Relaxed surfaces of SrGa12O19 (P63mc)

Miller indices refer to the conventional cell with roughly a = 5.9 Å, c = 23.1 Å. A slab's termination, or an adsorbate's site, needn't be the most stable one. Unless it was free, the lattice is the bulk crystal's, which may come from another functional.

A (11-27) slab (120 Ga, 190 O and 10 Sr atoms), relaxed in r2SCAN with the first 169 atoms held:
320
Lattice="10.0407 0 0 5.0204 30.5326 0 0 0 29.684" pbc="T T F"
O 5.066 6.392 12.04
O 10.041 6.383 12.032
O 12.574 21.685 12.011
O 7.553 21.633 12.07
O 2.488 0.123 12.232
Ga 5.02 10.879 12.151
O 10.041 15.337 12.237
O 7.509 0.073 12.289
O 4.977 15.364 12.261
O 4.241 9.078 12.355
O 13.388 24.237 12.394
O 8.483 24.278 12.43
O 9.262 8.945 12.505
Ga 11.714 20.014 12.517
Ga 11.714 11.341 12.562
O 10.955 18.126 12.598
Ga 4.173 22.368 12.646
Sr 1.673 2.738 12.67
O 6.849 2.771 12.698
Ga 8.346 7.089 12.66
Ga 4.178 13.714 12.72
Ga 9.199 13.701 12.734
Ga 9.193 22.343 12.674
Ga 13.377 28.974 12.727
Ga 5.02 2.872 12.789
O 5.934 17.948 12.799
Ga 6.694 24.716 12.82
O 3.457 11.764 12.938
Ga 6.694 16.042 12.863
O 14.279 27.093 12.867
O 8.367 11.817 12.986
O 9.259 26.967 13.009
O 7.508 5.455 13.094
O 5.02 20.686 13.115
O 9.995 20.696 13.123
O 2.488 5.403 13.153
Ga 10.041 25.182 13.234
O 2.532 14.426 13.315
O 5.02 29.641 13.32
O 10.084 29.667 13.344
O 7.552 14.376 13.372
O 10.82 23.381 13.438
O 1.558 8.048 13.513
O 6.694 8.007 13.476
Ga 8.367 3.785 13.6
O 5.799 23.248 13.588
Ga 13.388 25.644 13.645
O 9.127 1.897 13.681
Ga 5.868 6.139 13.729
Ga 6.715 21.393 13.743
Ga 10.888 6.114 13.757
Ga 6.705 12.744 13.81
Sr 3.347 17.041 13.753
O 8.212 17.074 13.781
Ga 5.863 28.004 13.817
Ga 10.883 28.017 13.803
O 4.106 1.719 13.882
Ga 3.347 8.487 13.903
O 5.802 10.864 13.95
Ga 10.041 17.176 13.872
Ga 8.367 30.345 13.946
O 11.604 26.067 14.021
O 10.823 10.737 14.092
O 6.694 26.12 14.069
O 5.02 4.457 14.198
O 10.086 4.466 14.206
O 12.574 19.707 14.236
O 7.553 19.759 14.177
Ga 10.041 8.953 14.317
O 5.02 13.411 14.403
O 9.997 13.438 14.427
O 12.529 28.729 14.398
O 9.262 7.152 14.521
O 7.509 28.679 14.455
O 8.367 22.311 14.559
O 13.503 22.352 14.596
O 4.241 7.019 14.671
Ga 6.694 9.415 14.728
Ga 6.694 18.088 14.683
Sr 6.694 0.812 14.835
Ga 3.326 5.163 14.826
O 5.934 16.2 14.764
Ga 4.173 20.417 14.84
Ga 9.193 20.442 14.812
O 1.828 0.845 14.864
Ga 4.178 11.775 14.9
Ga 9.199 11.788 14.886
Ga 8.356 27.048 14.893
Ga 10.041 0.946 14.955
Ga 11.714 14.116 15.029
O 10.955 16.022 14.965
Ga 11.714 22.79 14.986
O 9.259 25.167 15.033
O 8.477 9.838 15.104
O 3.347 9.891 15.152
O 4.239 25.041 15.175
O 2.488 3.529 15.26
O 7.508 3.477 15.318
O 4.975 18.77 15.289
O 10.041 18.76 15.281
Ga 5.02 23.256 15.4
O 2.532 12.45 15.538
O 7.552 12.5 15.481
O 5.064 27.741 15.51
O 10.041 27.715 15.486
O 1.673 6.081 15.642
O 5.799 21.455 15.604
O 6.578 6.122 15.679
Ga 3.347 1.858 15.766
O 10.82 21.322 15.754
Ga 8.367 23.718 15.811
O 9.127 30.503 15.847
Ga 0.847 4.212 15.895
Ga 5.868 4.188 15.923
O 3.192 15.148 15.947
Sr 8.367 15.115 15.918
Ga 11.735 19.466 15.909
Ga 11.725 10.818 15.976
Ga 5.02 15.25 16.038
Ga 5.863 26.091 15.969
Ga 10.883 26.078 15.983
O 14.147 30.325 16.047
Ga 8.367 6.561 16.069
O 10.823 8.938 16.116
Ga 13.388 28.419 16.112
O 6.584 24.141 16.187
O 11.714 24.194 16.235
O 5.802 8.811 16.258
O 12.574 17.833 16.343
O 5.066 2.54 16.372
O 10.041 2.531 16.364
O 7.553 17.78 16.401
Ga 5.02 7.027 16.483
O 4.977 11.512 16.593
O 10.041 11.485 16.569
O 7.509 26.803 16.564
O 12.529 26.753 16.621
O 4.241 5.226 16.687
O 13.388 20.385 16.725
O 9.262 5.093 16.837
Ga 11.714 16.162 16.849
O 8.483 20.426 16.762
Ga 1.673 7.488 16.894
O 10.955 14.274 16.93
Ga 8.346 3.237 16.992
Ga 4.173 18.516 16.978
Ga 9.193 18.491 17.006
Sr 6.694 29.419 17.001
O 11.869 29.451 17.03
Ga 9.199 9.849 17.066
Ga 4.178 9.861 17.052
O 5.934 14.096 17.13
Ga 13.377 25.121 17.059
Ga 10.041 29.553 17.121
Ga 6.694 12.189 17.195
Ga 6.694 20.864 17.152
O 4.239 23.241 17.199
O 3.457 7.912 17.27
O 8.367 7.965 17.318
O 9.259 23.115 17.341
O 7.508 1.603 17.426
O 5.02 16.834 17.447
O 2.488 1.551 17.484
O 9.995 16.843 17.455
O 2.532 10.574 17.647
Ga 10.041 21.33 17.566
O 7.552 10.524 17.704
O 5.02 25.788 17.652
O 10.084 25.815 17.676
O 9.777 10.477 7.533
O 7.898 25.926 7.677
O 11.197 21.597 8.431
Ga 8.335 10.634 8.533
O 5.147 24.44 8.551
Ga 6.871 24.78 8.594
Ga 9.417 26.297 8.609
O 2.638 9.408 8.666
Ga 11.312 23.353 8.732
O 7.493 8.982 8.751
Ga 10.995 9.954 8.781
O 9.931 24.425 8.753
O 11.016 27.026 8.932
O 6.751 11.589 8.97
O 11.5 11.886 9.183
O 5.456 14.382 9.429
O 8.847 5.719 9.465
Ga 8.535 7.559 9.525
Ga 5.972 9.934 9.522
O 8.263 20.638 9.657
Sr 13.405 20.936 9.739
Ga 9.997 21.016 9.727
O 7.552 23.435 9.735
O 10.129 8.448 9.798
O 10.605 14.536 9.847
O 5.037 8.386 9.878
Ga 3.078 12.105 9.854
O 12.705 23.483 9.869
Ga 10.037 12.776 10.059
O 9.942 17.301 10.074
O 9.181 11.047 10.208
Ga 6.588 13.169 10.203
Ga 4.431 24.382 10.249
Ga 3.268 8.845 10.264
O 4.374 10.944 10.264
O 13.6 26.148 10.305
O 8.53 26.167 10.302
O 5.745 20.023 10.382
Ga 6.802 21.71 10.369
Ga 4.325 15.281 10.501
Ga 9.142 15.68 10.55
Ga 9.044 24.329 10.514
Ga 11.831 26.635 10.497
O 8.341 13.622 10.607
O 11.136 19.782 10.571
O 9.475 28.997 10.612
O 1.724 4.479 10.718
Ga 10.035 4.947 10.669
Sr 6.74 4.753 10.792
Ga 11.527 17.822 10.806
O 2.531 7.251 10.92
O 3.231 13.655 10.862
O 2.697 16.246 10.86
O 5.01 22.576 10.883
O 10.093 22.631 10.939
O 14.488 28.886 10.935
O 7.438 7.312 11.028
O 10.179 1.157 11.144
O 7.507 16.324 11.131
Ga 5.005 27.11 11.117
Sr 8.194 18.714 11.306
O 5.808 25.314 11.311
O 4.335 3.859 11.425
Ga 3.187 5.474 11.434
O 1.801 9.903 11.377
O 6.616 9.975 11.386
O 10.872 25.144 11.415
Ga 8.455 27.691 11.412
Ga 10.972 8.149 11.492
Ga 11.675 14.677 11.494
O 8.967 3.645 11.599
Ga 5.77 8.061 11.619
O 3.223 18.901 11.604
Ga 11.814 23.452 11.63
Ga 10.807 29.641 11.619
Ga 5.881 30.033 11.636
Ga 8.397 10.433 11.761
Ga 5.023 19.215 11.836
O 6.671 27.934 11.824
Ga 8.614 1.617 11.887
O 5.783 12.659 11.912
O 10.772 12.755 11.851
O 11.79 28.011 11.903
Ga 8.597 0.039 17.824
O 6.806 4.228 17.79
Sr 3.313 13.148 17.825
O 10.875 19.57 17.782
O 5.765 19.399 17.897
Ga 13.37 21.808 17.901
O 1.705 4.303 18.008
Ga 9.983 12.896 17.993
O 8.256 13.243 17.95
Ga 6.688 17.327 18.001
Ga 0.86 2.118 18.087
Ga 5.757 2.62 18.093
Ga 10.802 24.156 18.077
O 13.994 28.538 18.124
Ga 5.959 24.062 18.19
O 5.693 6.93 18.344
Ga 6.801 8.933 18.291
O 11.631 22.273 18.32
Ga 8.242 26.719 18.26
O 9.39 28.386 18.345
Ga 3.461 4.698 18.407
O 10.896 6.857 18.429
O 6.794 22.248 18.359
O 0.121 0.489 18.592
Ga 10.057 5.05 18.59
O 9.481 3.281 18.737
O 5.033 9.505 18.73
O 12.473 24.891 18.691
Ga 7.011 5.798 18.802
O 9.96 9.502 18.82
O 7.558 24.895 18.808
O 8.334 18.841 18.908
Sr 11.768 27.462 18.896
Ga 5.031 27.251 19.032
O 6.773 27.676 19.006
Ga 4.105 7.962 19.135
O 7.688 16.311 19.122
O 3.416 18.682 19.116
O 4.598 3.477 19.185
Ga 11.536 10.346 19.182
O 11.265 12.218 19.158
Ga 9.269 17.169 19.312
Ga 8.338 23.288 19.346
O 9.465 21.33 19.408
O 8.626 5.933 19.496
Ga 11.672 19.098 19.498
Ga 4.898 19.648 19.536
O 4.143 21.361 19.509
O 3.317 6.309 19.661
Ga 9.124 7.916 19.748
O 10.043 23.87 19.843
O 7.404 8.363 19.91
O 2.574 8.921 19.9
Ga 7.964 20.401 19.914
O 5.165 23.824 19.942
Ga 1.725 7.255 20.096
O 10.72 17.732 20.202
Ga 10.995 22.322 20.176
Ga 13.566 24.674 20.197
O 13.891 26.495 20.254
O 6.296 20.116 20.596
O 11.784 20.668 20.757
Ga 5.859 22.251 20.849
O 7.664 22.335 20.837
O 12.495 23.289 20.993
O 10.314 7.47 21.068
Ga 13.305 21.638 21.253
O 4.734 21.818 22.205

A (11-26) slab (120 Ga, 190 O and 10 Sr atoms), relaxed in r2SCAN with the first 166 atoms held:
320
Lattice="10.0407 0 0 0 28.6884 0 0 0 29.8737" pbc="T T F"
Sr 1.673 3.793 12.03
Sr 3.347 18.137 12.03
O 6.849 3.827 12.056
Ga 5.02 3.936 12.139
O 8.212 18.171 12.056
Ga 0 18.28 12.139
O 7.508 6.534 12.248
O 7.553 20.878 12.248
O 2.488 6.487 12.31
O 2.533 20.831 12.31
O 6.694 9.108 12.437
Ga 6.705 13.856 12.412
O 8.367 23.452 12.437
Ga 8.356 28.201 12.412
O 1.558 9.152 12.47
O 3.462 23.496 12.47
O 5.802 11.992 12.693
O 9.259 26.336 12.693
Ga 5.868 7.263 12.83
Ga 3.347 9.618 12.826
O 0.782 11.877 12.845
Ga 9.193 21.608 12.83
Ga 1.673 23.962 12.826
O 4.239 26.221 12.845
Ga 8.367 4.906 12.879
Ga 0.847 7.241 12.859
Ga 6.694 19.251 12.879
Ga 4.173 21.585 12.859
O 0 0.222 12.953
O 5.064 0.25 12.974
O 5.02 14.566 12.953
O 9.997 14.595 12.974
O 9.127 3.03 13.102
O 5.934 17.374 13.102
Ga 0 10.114 13.204
Ga 5.02 24.458 13.204
O 4.106 2.867 13.316
O 0.914 17.212 13.316
O 0.045 5.632 13.432
O 5.02 5.622 13.424
O 0 19.966 13.424
O 4.975 19.976 13.432
Ga 3.347 0.972 13.524
O 9.262 8.334 13.543
Ga 1.673 15.316 13.524
O 5.799 22.678 13.543
Ga 6.694 10.605 13.578
Ga 4.178 12.972 13.572
Ga 9.199 12.984 13.557
Ga 8.367 24.95 13.578
Ga 0.842 27.316 13.572
Ga 5.863 27.328 13.557
O 4.241 8.212 13.702
O 0.779 22.557 13.702
O 8.477 11.056 13.922
O 6.584 25.4 13.922
Ga 3.326 6.374 13.997
O 3.347 11.113 13.965
Ga 1.695 20.718 13.997
O 1.673 25.457 13.965
O 7.552 13.739 14.097
O 7.509 28.083 14.097
O 2.532 13.693 14.157
O 2.488 28.037 14.157
Sr 6.694 2.036 14.335
Sr 8.367 16.38 14.335
O 1.828 2.07 14.362
Ga 0 2.179 14.444
O 3.192 16.414 14.362
Ga 5.02 16.523 14.444
O 7.508 4.73 14.616
O 2.488 4.777 14.553
O 2.533 19.121 14.553
O 7.553 19.074 14.616
O 1.673 7.351 14.742
Ga 1.684 12.099 14.717
O 3.347 21.695 14.742
Ga 3.336 26.444 14.717
O 6.578 7.394 14.775
O 8.483 21.739 14.775
O 0.782 10.235 14.998
O 4.239 24.579 14.998
Ga 0.847 5.506 15.135
Ga 8.367 7.861 15.131
O 5.802 10.12 15.15
Ga 4.173 19.85 15.135
Ga 6.694 22.205 15.131
O 9.259 24.464 15.15
Ga 3.347 3.149 15.184
Ga 5.868 5.484 15.164
Ga 1.673 17.493 15.184
Ga 9.193 19.828 15.164
O 0 12.809 15.258
O 4.977 12.837 15.28
O 0.044 27.182 15.28
O 5.02 27.153 15.258
O 4.106 1.273 15.408
O 0.914 15.617 15.408
Ga 5.02 8.357 15.509
Ga 0 22.701 15.509
O 9.127 1.11 15.621
O 5.934 15.455 15.621
O 0 3.865 15.729
O 5.066 3.875 15.737
O 5.02 18.209 15.729
O 9.995 18.219 15.737
O 4.241 6.577 15.848
Ga 6.694 13.559 15.829
O 0.779 20.921 15.848
Ga 8.367 27.903 15.829
Ga 1.673 8.848 15.884
Ga 4.178 11.227 15.862
Ga 9.199 11.215 15.877
Ga 3.347 23.193 15.884
Ga 0.842 25.571 15.862
Ga 5.863 25.559 15.877
O 9.262 6.455 16.007
O 5.799 20.8 16.007
O 3.457 9.299 16.227
O 1.564 23.643 16.227
Ga 8.346 4.617 16.302
O 8.367 9.356 16.27
Ga 6.715 18.961 16.302
O 6.694 23.7 16.27
O 2.532 11.982 16.402
O 2.488 26.326 16.402
O 7.552 11.936 16.462
O 7.509 26.28 16.462
Sr 1.673 0.279 16.64
Sr 3.347 14.623 16.64
O 6.849 0.313 16.667
Ga 5.02 0.422 16.749
O 8.212 14.657 16.667
Ga 0 14.766 16.749
O 2.488 2.973 16.921
O 7.508 3.02 16.859
O 2.533 17.317 16.921
O 7.553 17.364 16.859
O 6.694 5.594 17.047
Ga 6.705 10.342 17.022
O 8.367 19.938 17.047
Ga 8.356 24.686 17.022
O 1.558 5.637 17.081
O 3.462 19.982 17.081
O 5.802 8.478 17.304
O 9.259 22.822 17.304
Ga 5.868 3.749 17.44
Ga 3.347 6.104 17.436
Ga 9.193 18.093 17.44
Ga 1.673 20.448 17.436
Ga 8.367 1.392 17.489
Ga 0.847 3.727 17.47
O 0.782 8.362 17.455
Ga 6.694 15.736 17.489
Ga 4.173 18.071 17.47
O 4.239 22.707 17.455
O 5.02 11.052 17.563
O 9.997 11.08 17.585
O 0 25.396 17.563
O 5.064 25.425 17.585
O 5.934 13.86 17.713
O 9.127 28.204 17.713
Ga 0 6.6 17.814
Ga 5.02 20.944 17.814
O 0.914 13.698 17.926
O 4.106 28.042 17.926
O 2.14 10.455 7.605
O 2.88 24.799 7.605
Ga 0.624 10.886 8.512
Ga 4.397 25.23 8.512
O 4.895 9.052 8.587
Ga 3.168 9.381 8.606
O 0.125 23.396 8.587
Ga 1.852 23.725 8.606
O 8.897 6.191 8.664
O 6.165 20.535 8.664
Ga 8.767 7.962 8.839
O 0.109 9.03 8.79
O 9.073 11.644 8.795
Ga 6.295 22.306 8.839
O 4.912 23.374 8.79
O 5.988 25.988 8.795
O 2.497 8.116 9.84
O 2.523 22.46 9.84
O 1.791 5.336 10.007
Sr 6.696 5.628 10.04
Ga 0.056 5.705 9.991
O 7.378 8.174 9.97
O 3.23 19.68 10.007
Ga 4.965 20.049 9.991
Sr 8.365 19.972 10.04
O 7.683 22.518 9.97
O 1.526 10.857 10.207
O 6.485 10.86 10.213
O 3.494 25.202 10.207
O 8.576 25.204 10.213
Ga 5.607 9.098 10.286
O 0.634 13.71 10.297
Ga 9.454 23.442 10.286
O 4.386 28.055 10.297
Ga 8.255 11.355 10.38
Ga 6.806 25.699 10.38
O 0.099 2.088 10.64
Ga 3.261 6.444 10.599
Ga 0.999 9.046 10.551
O 4.922 16.432 10.64
Ga 1.76 20.788 10.599
Ga 4.021 23.39 10.551
O 4.348 4.779 10.698
O 5.61 13.641 10.65
O 0.672 19.124 10.698
O 9.451 27.985 10.65
Ga 5.045 11.881 10.946
Ga 10.016 26.225 10.946
O 8.988 4.565 10.979
O 6.073 18.909 10.979
O 5.028 7.358 11.052
O 9.994 7.405 11.11
O 5.067 21.749 11.11
O 10.034 21.702 11.052
Ga 5.736 0.076 11.219
Ga 1.603 12.449 11.2
Ga 9.325 14.42 11.219
Ga 3.417 26.794 11.2
Ga 0.865 0.497 11.25
Ga 8.555 2.586 11.33
O 4.233 10.115 11.281
Ga 4.155 14.841 11.25
Ga 6.506 16.93 11.33
O 0.788 24.459 11.281
O 9.208 9.937 11.397
O 5.853 24.282 11.397
O 7.331 1.092 11.617
O 3.379 12.776 11.59
O 7.73 15.436 11.617
O 1.641 27.12 11.59
Ga 8.266 8.262 11.731
O 8.311 12.824 11.676
Ga 6.795 22.607 11.731
O 6.75 27.168 11.676
O 2.46 1.227 11.845
O 2.56 15.571 11.845
O 5.034 2.105 18.027
O 10.027 16.449 18.027
Ga 6.719 7.103 18.11
Ga 9.285 9.451 18.096
Ga 1.863 12.039 18.108
Ga 8.342 21.447 18.11
Ga 5.776 23.796 18.096
Ga 3.158 26.383 18.108
O 10.006 2.182 18.228
O 9.206 4.876 18.171
Ga 4.087 9.363 18.226
O 5.055 16.527 18.228
O 5.855 19.221 18.171
Ga 0.933 23.707 18.226
O 4.286 4.693 18.304
O 0.734 19.037 18.304
O 3.253 7.567 18.548
O 8.453 7.605 18.499
O 1.767 21.911 18.548
O 6.608 21.949 18.499
Ga 3.37 2.687 18.558
Ga 1.65 17.031 18.558
O 7.617 10.237 18.66
Sr 8.425 12.759 18.67
O 7.444 24.581 18.66
Sr 6.636 27.103 18.67
O 2.494 10.245 18.78
Ga 5.04 12.577 18.831
O 3.324 13.013 18.821
O 2.526 24.589 18.78
Ga 10.021 26.921 18.831
O 1.696 27.357 18.821
O 1.732 4.265 19.335
O 3.288 18.609 19.335
Ga 1.7 8.696 19.443
Ga 3.321 23.04 19.443
O 6.649 4.091 19.589
O 8.413 18.436 19.589
O 0.585 6.767 19.651
O 4.435 21.111 19.651
O 2.383 1.781 19.784
O 5.91 6.797 19.754
O 2.638 16.125 19.784
O 9.151 21.141 19.754
Ga 0.804 2.666 19.949
Ga 8.433 4.549 19.939
Ga 5.163 5.088 19.917
O 10.04 9.327 19.89
Ga 4.217 17.01 19.949
Ga 6.629 18.893 19.939
Ga 9.898 19.432 19.917
O 5.021 23.672 19.89
O 4.889 9.293 19.995
O 0.131 23.637 19.995
O 6.271 11.982 20.079
O 8.791 26.327 20.079
Ga 2.095 5.89 20.23
Ga 6.538 10.143 20.183
Ga 2.925 20.234 20.23
Ga 8.523 24.487 20.183
Ga 9.093 7.809 20.345
Ga 5.968 22.153 20.345
O 9.441 3.349 20.838
O 5.62 17.693 20.838
O 3.765 5.646 20.935
O 1.255 19.991 20.935
Ga 4.193 7.788 21.021
O 2.386 7.871 21.005
Ga 0.828 22.132 21.021
O 2.635 22.215 21.005
O 8.307 6.219 21.064
O 7.598 8.842 21.095
O 6.754 20.563 21.064
O 7.463 23.186 21.095
Ga 6.785 7.215 21.476
Ga 8.277 21.56 21.476
O 5.317 7.477 22.411
O 9.744 21.821 22.411

A (10-14) slab (72 Ga, 114 O and 6 Sr atoms), relaxed in r2SCAN with the first 68 atoms held:
192
Lattice="5.797 0 0 0 30.3947 0 0 0 26.7058" pbc="T T F"
Ga 1.431 28.946 11.469
Ga 4.366 28.946 11.469
Ga 0 5.061 11.625
Ga 0 17.75 11.632
O 1.583 24.389 11.8
O 4.214 24.389 11.8
O 2.899 2.905 12.089
O 0 3.031 12.053
O 1.488 11.935 12.118
O 4.309 11.935 12.118
Ga 2.899 13.188 12.105
Ga 2.899 25.909 12.126
O 1.41 27.162 12.084
O 4.387 27.162 12.084
O 1.549 14.757 12.265
O 4.248 14.757 12.265
Ga 2.899 0.983 12.48
Ga 2.899 16.18 12.48
Ga 0 8.69 12.576
Ga 0 23.887 12.576
O 1.544 17.585 12.676
O 4.253 17.585 12.676
Ga 2.899 6.445 12.829
O 1.487 20.423 12.842
O 4.31 20.423 12.842
O 1.411 5.197 12.875
O 4.386 5.197 12.875
Ga 2.899 19.167 12.865
O 0 29.322 12.9
O 2.899 29.44 12.85
O 1.583 7.984 13.172
O 4.214 7.984 13.172
Ga 0 14.606 13.324
Ga 0 27.308 13.329
Ga 1.44 3.413 13.497
Ga 4.357 3.413 13.497
Sr 2.899 22.647 13.713
O 1.544 1.355 13.849
O 4.253 1.355 13.849
O 0 22.577 13.858
O 0 10.282 13.977
O 2.899 10.321 13.951
Ga 1.468 11.551 13.965
Ga 4.329 11.551 13.965
O 0 25.479 13.977
O 2.899 25.459 14.019
Ga 0 0.341 14.145
Ga 0 20.537 14.086
O 2.899 13.019 14.157
O 0 12.984 14.28
O 2.899 16.036 14.436
Ga 2.899 8.501 14.638
O 0 16.017 14.566
Ga 2.899 28.698 14.58
O 2.899 3.527 14.719
O 0 3.582 14.71
O 2.899 18.724 14.719
Ga 1.44 17.497 14.762
Ga 4.357 17.497 14.762
O 0 18.722 14.775
O 2.899 6.479 14.882
O 1.349 27.667 14.864
O 4.448 27.667 14.864
Sr 0 6.344 14.969
Ga 1.468 25.629 15.237
Ga 4.329 25.629 15.237
Ga 2.899 1.744 15.394
Ga 2.899 14.433 15.401
Ga 2.913 8.203 7.881
O 3.6 30.178 7.918
O 1.339 27.346 8.147
O 4.528 27.299 8.177
O 0.569 30.35 8.235
O 0.021 5.869 8.321
O 2.916 6.403 8.25
O 1.411 15.389 8.308
O 4.386 15.388 8.307
Ga 0 16.561 8.345
Ga 4.746 1.019 8.435
O 1.301 18.104 8.419
O 4.495 18.103 8.419
Ga 0.006 28.567 8.378
Ga 5.796 19.416 8.713
O 1.401 8.52 8.848
O 4.439 8.511 8.828
O 1.292 20.91 8.778
O 4.504 20.908 8.781
Ga 2.898 21.978 8.756
Ga 0.024 4.158 8.933
O 1.582 23.46 8.92
O 4.215 23.456 8.916
Ga 2.925 27.387 8.937
Ga 2.247 0.279 9.108
O 3.061 2.056 9.073
O 0.029 2.336 9.131
Ga 0.001 22.468 9.137
Ga 0.012 9.711 9.243
Ga 2.898 12.01 9.267
Ga 2.898 17.832 9.339
O 1.312 11.216 9.369
O 4.475 11.204 9.378
Ga 1.477 6.551 9.561
Ga 4.358 6.558 9.557
Sr 0.048 25.95 9.905
O 1.45 4.531 10.093
O 4.4 4.561 10.109
Ga 1.405 14.944 10.074
Ga 4.391 14.945 10.074
O 2.89 25.883 10.112
O 2.898 13.597 10.173
O 2.833 28.874 10.168
Ga 2.934 3.424 10.31
O 5.796 13.671 10.272
Ga 2.907 24.008 10.315
O 5.783 28.631 10.285
O 0 16.369 10.443
O 2.898 16.304 10.507
O 0 19.36 10.677
O 0.018 6.803 10.814
O 2.913 6.939 10.843
O 2.898 19.318 10.753
O 2.899 21.963 10.778
Ga 5.796 11.922 10.893
O 1.547 0.578 10.985
Ga 0.006 1.589 10.981
Ga 1.436 20.709 10.978
Ga 4.361 20.708 10.977
O 0 22.008 10.978
O 4.327 0.545 11.11
O 0.005 9.789 11.123
Sr 2.9 9.475 11.402
O 4.496 21.033 15.608
O 1.369 21.055 15.589
O 5.793 30.02 15.849
O 2.89 30.124 15.8
O 1.406 8.565 15.881
O 4.387 8.562 15.884
Ga 5.795 9.843 15.943
Ga 0.021 22.562 15.916
O 1.452 23.846 15.956
O 4.318 23.836 16.027
O 1.384 11.479 16.063
O 4.412 11.478 16.064
Ga 0 12.787 16.333
Ga 5.772 28.17 16.311
O 1.351 14.352 16.387
O 4.448 14.353 16.387
O 1.465 1.95 16.627
Ga 5.769 3.11 16.64
Ga 2.889 5.833 16.573
Ga 0.005 15.826 16.609
O 1.359 17.175 16.634
O 4.462 17.182 16.634
Ga 2.917 20.689 16.564
O 2.91 25.993 16.618
O 5.774 26.157 16.554
O 4.275 1.968 16.689
O 1.262 5.088 16.746
O 4.397 4.916 16.955
Sr 0.064 19.406 17.218
Ga 2.897 11.346 17.262
Ga 1.402 0.101 17.443
Ga 2.753 24.065 17.366
Ga 4.337 0.124 17.503
Ga 2.87 27.623 17.475
Ga 2.912 17.29 17.63
O 1.334 28.447 17.617
O 4.408 28.453 17.62
O 2.908 19.188 17.744
Ga 1.462 8.427 17.813
Ga 4.324 8.431 17.819
O 0.163 21.801 17.846
O 2.893 7.177 17.948
O 5.794 9.65 17.861
O 2.972 22.126 17.857
Ga 0.086 25.11 18.041
Ga 0.012 5.372 18.11
O 2.894 9.752 18.146
O 0.001 12.973 18.246
O 2.9 12.953 18.344
O 5.785 7.184 18.378
Ga 1.468 14.229 18.36
Ga 4.334 14.23 18.359
O 2.853 0.446 18.514
O 5.787 0.419 18.533
Sr 2.735 2.835 18.537
O 0.004 15.487 18.51
O 0.192 3.62 18.592
O 2.904 15.597 18.552
Ga 4.574 22.556 18.556
O 1.636 24.695 18.715
O 4.387 24.352 18.751
